Relaxed structures: Fm-3m Rb2S(111) on Fm-3m RbCl(100)

5 cells of Rb2S(111) on 6 of RbCl(100), with [1-21] along [011]; the film is strained by +1.9% and −1.9% in the plane and +0.1% along its normal. The learned potential PET-MAD placed the film on the substrate, for up to three pairs of terminations. DFT then relaxed up to 6 Å on each side of the interface, with the rest of the substrate held and the rest of the film rigid, and the same atoms of each slab alone.

The interface (36 Cl, 86 Rb and 25 S atoms), relaxed in r2SCAN+rVV10:
147
Lattice="-9.268 0 0 -4.634 -13.902 0 0 0 53.76" pbc="T T F"
Cl -9.273 -13.897 7.191
Cl -4.639 -13.897 7.191
Rb -11.588 -11.581 7.194
Rb -6.954 -11.581 7.194
Cl -9.273 -9.263 7.191
Cl -4.639 -9.263 7.191
Rb -6.954 -6.947 7.194
Rb -2.32 -6.947 7.194
Cl -9.273 -4.629 7.191
Cl -4.639 -4.629 7.191
Rb -6.954 -2.313 7.194
Rb -2.32 -2.313 7.194
Cl -11.582 -11.578 10.441
Cl -6.948 -11.578 10.441
Cl -6.948 -6.944 10.441
Cl -2.314 -6.944 10.441
Cl -6.948 -2.309 10.441
Cl -2.314 -2.309 10.441
Rb -13.894 -13.894 10.451
Rb -9.26 -13.894 10.451
Rb -9.26 -9.26 10.451
Rb -4.626 -9.26 10.451
Rb -9.26 -4.626 10.451
Rb -4.626 -4.626 10.451
Rb -11.585 -11.585 13.736
Rb -6.951 -11.585 13.736
Cl -9.268 -9.268 13.736
Cl -4.634 -9.268 13.736
Rb -6.951 -6.951 13.736
Rb -2.317 -6.951 13.736
Cl -9.268 -4.634 13.736
Cl -4.634 -4.634 13.736
Rb -6.951 -2.317 13.736
Rb -2.317 -2.317 13.736
Cl -4.634 0 13.736
Cl 0 0 13.736
Cl -11.585 -11.585 17.013
Cl -6.951 -11.585 17.013
Rb -9.268 -9.268 17.013
Rb -4.634 -9.268 17.013
Cl -6.951 -6.951 17.013
Cl -2.317 -6.951 17.013
Rb -9.268 -4.634 17.013
Rb -4.634 -4.634 17.013
Cl -6.951 -2.317 17.013
Cl -2.317 -2.317 17.013
Rb -4.634 0 17.013
Rb 0 0 17.013
Rb -6.918 -11.587 20.232
Cl -9.269 -13.899 20.261
Cl -9.271 -9.286 20.275
Cl -4.64 -9.262 20.337
Rb -2.336 -6.956 20.32
Rb -6.938 -6.949 20.274
Cl -9.27 -4.661 20.337
Cl -4.637 -4.614 20.324
Rb -6.98 -2.321 20.335
Rb -2.293 -2.331 20.257
Cl -0.007 -0.01 20.332
Rb -11.626 -11.59 20.358
Rb -9.19 -13.875 23.448
Cl -6.922 -11.589 23.413
Rb -9.208 -9.342 23.486
Cl -6.938 -6.933 23.478
Cl -2.292 -2.346 23.451
Cl -11.601 -7.021 23.562
Rb -4.628 -4.531 23.649
Cl -6.971 -2.256 23.597
Cl -11.601 -11.613 23.657
Rb -9.278 -4.749 23.716
Rb -4.674 -9.234 23.785
Rb -0.049 -0.027 23.781
Rb -6.526 -0.364 26.423
Rb -11.154 -8.645 26.456
Rb -6.518 -5.982 26.541
Rb -6.538 -11.48 26.582
Rb -1.892 -3.054 26.561
S -4.957 -8.718 27.447
S -0.323 -0.325 27.445
S -9.591 -5.863 27.467
S -4.957 -3.164 27.494
S -9.583 -11.456 27.563
Rb -12.679 -11.471 28.594
Rb -8.085 -8.682 28.638
Rb -3.424 -5.918 28.611
Rb -8.052 -3.113 28.6
Rb -3.461 -0.347 28.642
Rb -4.902 -8.695 30.82
Rb -9.539 -5.893 30.829
Rb -4.907 -3.133 30.841
Rb -0.267 -0.338 30.818
Rb -9.542 -11.464 30.872
S -12.652 -11.465 31.938
S -8.018 -8.685 31.938
S -3.384 -5.904 31.938
S -8.018 -3.124 31.938
S -3.384 -0.344 31.938
Rb -6.493 -11.467 33.057
Rb -11.127 -8.687 33.057
Rb -6.493 -5.906 33.057
Rb -1.859 -3.126 33.057
Rb -6.493 -0.345 33.057
Rb -12.628 -11.465 35.283
Rb -7.994 -8.685 35.283
Rb -3.36 -5.904 35.283
Rb -7.994 -3.124 35.283
Rb -3.36 -0.343 35.283
S -6.473 -11.465 36.398
S -11.107 -8.685 36.398
S -6.473 -5.904 36.398
S -1.839 -3.124 36.398
S -6.473 -0.344 36.398
Rb -9.583 -11.467 37.518
Rb -4.949 -8.687 37.518
Rb -9.583 -5.906 37.518
Rb -4.949 -3.126 37.518
Rb -0.315 -0.345 37.518
Rb -6.449 -11.465 39.743
Rb -11.083 -8.685 39.743
Rb -6.449 -5.904 39.743
Rb -1.815 -3.124 39.743
Rb -6.449 -0.343 39.743
S -9.563 -11.465 40.859
S -4.929 -8.685 40.859
S -9.563 -5.904 40.859
S -4.929 -3.124 40.859
S -0.295 -0.344 40.859
Rb -12.672 -11.467 41.979
Rb -8.038 -8.687 41.979
Rb -3.404 -5.906 41.979
Rb -8.038 -3.126 41.979
Rb -3.404 -0.345 41.979
Rb -9.517 -11.463 44.196
Rb -4.883 -8.682 44.196
Rb -9.517 -5.902 44.196
Rb -4.883 -3.122 44.196
Rb -0.249 -0.341 44.196
S -12.633 -11.454 45.352
S -7.999 -8.674 45.352
S -3.365 -5.893 45.352
S -7.999 -3.113 45.352
S -3.365 -0.333 45.352
Rb -6.467 -11.466 46.528
Rb -11.101 -8.686 46.528
Rb -6.467 -5.905 46.528
Rb -1.833 -3.125 46.528
Rb -6.467 -0.345 46.528

The strained slab of Fm-3m Rb2S(111) alone (50 Rb and 25 S atoms), relaxed in r2SCAN+rVV10:
75
Lattice="-9.268 0 0 -4.634 -13.902 0 0 0 33.6" pbc="T T F"
Rb -6.499 -11.466 6.733
Rb -11.131 -8.685 6.732
Rb -6.497 -5.904 6.732
Rb -1.863 -3.124 6.735
Rb -6.498 -0.342 6.732
S -9.597 -11.465 7.854
S -4.963 -8.685 7.852
S -9.596 -5.904 7.854
S -4.962 -3.123 7.854
S -0.329 -0.343 7.854
Rb -12.707 -11.464 9.006
Rb -8.071 -8.684 9.005
Rb -3.439 -5.905 9.006
Rb -8.071 -3.123 9.005
Rb -3.436 -0.342 9.005
Rb -9.537 -11.465 11.212
Rb -4.901 -8.684 11.209
Rb -9.536 -5.904 11.21
Rb -4.902 -3.123 11.209
Rb -0.269 -0.343 11.211
S -12.649 -11.465 12.338
S -8.015 -8.684 12.338
S -3.381 -5.904 12.338
S -8.015 -3.123 12.338
S -3.381 -0.343 12.338
Rb -6.491 -11.466 13.458
Rb -11.125 -8.686 13.458
Rb -6.491 -5.906 13.458
Rb -1.857 -3.125 13.458
Rb -6.491 -0.345 13.458
Rb -12.625 -11.464 15.683
Rb -7.991 -8.684 15.683
Rb -3.357 -5.904 15.683
Rb -7.991 -3.123 15.683
Rb -3.357 -0.343 15.683
S -6.471 -11.465 16.799
S -11.105 -8.684 16.799
S -6.471 -5.904 16.799
S -1.837 -3.123 16.799
S -6.471 -0.343 16.799
Rb -9.58 -11.466 17.918
Rb -4.946 -8.686 17.918
Rb -9.58 -5.906 17.918
Rb -4.946 -3.125 17.918
Rb -0.312 -0.345 17.918
Rb -6.447 -11.464 20.144
Rb -11.081 -8.684 20.144
Rb -6.447 -5.904 20.144
Rb -1.813 -3.123 20.144
Rb -6.447 -0.343 20.144
S -9.56 -11.465 21.259
S -4.926 -8.684 21.259
S -9.56 -5.904 21.259
S -4.926 -3.123 21.259
S -0.292 -0.343 21.259
Rb -12.669 -11.466 22.379
Rb -8.035 -8.686 22.379
Rb -3.401 -5.906 22.379
Rb -8.035 -3.125 22.379
Rb -3.401 -0.345 22.379
Rb -9.514 -11.462 24.596
Rb -4.88 -8.682 24.596
Rb -9.514 -5.901 24.596
Rb -4.88 -3.121 24.596
Rb -0.246 -0.341 24.596
S -12.63 -11.454 25.753
S -7.996 -8.673 25.753
S -3.362 -5.893 25.753
S -7.996 -3.112 25.753
S -3.362 -0.332 25.753
Rb -6.464 -11.466 26.928
Rb -11.098 -8.685 26.928
Rb -6.464 -5.905 26.928
Rb -1.83 -3.124 26.928
Rb -6.464 -0.344 26.928
